Relaxed surfaces of Nb4CrSi3 (I4/mcm)

Miller indices refer to the conventional cell with roughly a = 9.9 Å, c = 4.9 Å. A slab's termination, or an adsorbate's site, needn't be the most stable one. Unless it was free, the lattice is the bulk crystal's, which may come from another functional.

A (310) slab (16 Cr, 64 Nb and 48 Si atoms), relaxed in PBEsol:
128
Lattice="9.7717 0 0 2.4429 15.5612 0 0 0 27.3796" pbc="T T F"
Si 1.206 6.331 7.419
Si 8.567 6.333 7.42
Nb 9.774 8.684 7.64
Nb 9.77 3.969 7.691
Si 2.304 2.411 7.802
Si 7.465 2.406 7.803
Si 4.885 12.728 8.184
Si 9.772 12.721 8.176
Nb 4.892 15.399 8.319
Nb 9.77 15.382 8.321
Nb 4.891 1.515 8.749
Nb 9.771 1.437 8.825
Nb 2.397 8.199 8.847
Nb 7.375 8.204 8.843
Nb 2.437 13.632 9.086
Nb 7.335 13.624 9.09
Nb 2.468 4.801 9.153
Nb 7.302 4.804 9.15
Cr 3.544 10.937 9.236
Cr 6.23 10.939 9.237
Cr 8.502 10.877 9.231
Cr 11.04 10.878 9.232
Nb 9.772 6.308 9.783
Si 4.886 8.982 9.76
Nb 4.885 6.306 9.876
Si 9.771 8.95 10.097
Si 4.885 3.728 10.178
Si 9.773 3.712 10.223
Si 6.084 0.006 10.518
Nb 2.459 2.314 10.474
Nb 7.314 2.322 10.479
Si 6.132 15.559 10.516
Si 3.668 15.528 10.556
Si 10.991 15.537 10.56
Nb 9.764 13.279 10.745
Nb 4.893 13.261 10.755
Si 7.33 6.618 11.047
Si 2.441 6.615 11.053
Si 2.431 11.897 11.081
Si 7.342 11.894 11.082
Nb 2.462 9.266 11.374
Nb 7.31 9.264 11.372
Nb 4.885 10.764 11.876
Nb 9.773 10.801 11.932
Nb 4.884 1.807 12.007
Nb 9.776 1.789 12.009
Cr 1.293 4.691 12.06
Cr 3.622 4.679 12.081
Cr 6.15 4.682 12.079
Cr 8.478 4.694 12.058
Nb 4.884 7.554 12.167
Nb 9.773 7.519 12.254
Nb 2.441 14.14 12.399
Nb 7.33 14.165 12.377
Nb 2.451 0.078 12.879
Nb 7.321 0.102 12.883
Si 2.443 2.748 13.066
Si 7.329 2.756 13.071
Si 4.886 13.052 13.41
Si 9.771 13.096 13.406
Nb 2.454 7.002 13.686
Nb 7.318 7.007 13.678
Si 3.664 9.336 13.691
Si 6.107 9.338 13.689
Si 8.532 9.339 13.689
Si 11.012 9.335 13.691
Nb 2.453 11.666 13.701
Nb 7.318 11.671 13.694
Si 4.886 5.621 13.97
Si 9.772 5.577 13.973
Si 4.886 0.364 14.313
Si 9.771 0.357 14.309
Nb 4.877 3.034 14.501
Nb 9.779 3.01 14.496
Nb 2.441 4.509 15.002
Nb 7.33 4.533 14.981
Nb 9.771 11.155 15.126
Nb 4.888 11.12 15.213
Cr 3.621 13.992 15.301
Cr 6.15 13.994 15.299
Cr 8.479 13.983 15.32
Cr 11.065 13.98 15.321
Nb 2.445 1.305 15.373
Nb 7.325 1.324 15.37
Nb 9.77 7.873 15.448
Nb 4.886 7.909 15.504
Nb 2.462 9.41 16.007
Nb 7.31 9.408 16.006
Si 2.43 6.78 16.297
Si 7.341 6.777 16.299
Si 2.442 12.056 16.333
Si 7.331 12.058 16.327
Nb 4.878 5.412 16.625
Nb 9.779 5.395 16.635
Si 6.104 3.145 16.824
Si 8.552 3.137 16.82
Nb 4.87 0.798 16.906
Nb 9.787 0.79 16.901
Si 1.245 3.106 16.861
Si 3.64 3.114 16.864
Si 4.887 14.946 17.202
Si 9.77 14.961 17.156
Si 9.772 9.724 17.283
Nb 4.887 12.368 17.504
Si 4.886 9.691 17.62
Nb 9.771 12.366 17.596
Cr 3.542 7.735 18.143
Cr 6.228 7.736 18.144
Cr 1.27 7.796 18.148
Cr 8.503 7.796 18.147
Nb 2.47 13.869 18.229
Nb 7.304 13.873 18.226
Nb 2.437 5.049 18.29
Nb 7.335 5.041 18.293
Nb 2.397 10.469 18.537
Nb 7.374 10.475 18.533
Nb 2.437 1.597 18.63
Nb 7.329 1.676 18.555
Nb 4.88 3.274 19.061
Nb 9.774 3.291 19.058
Si 4.887 5.945 19.195
Si 9.771 5.952 19.203
Si 5.024 0.701 19.577
Si 9.636 0.707 19.576
Nb 9.769 9.99 19.74
Nb 9.774 14.704 19.689
Si 8.566 12.342 19.96
Si 10.977 12.341 19.96
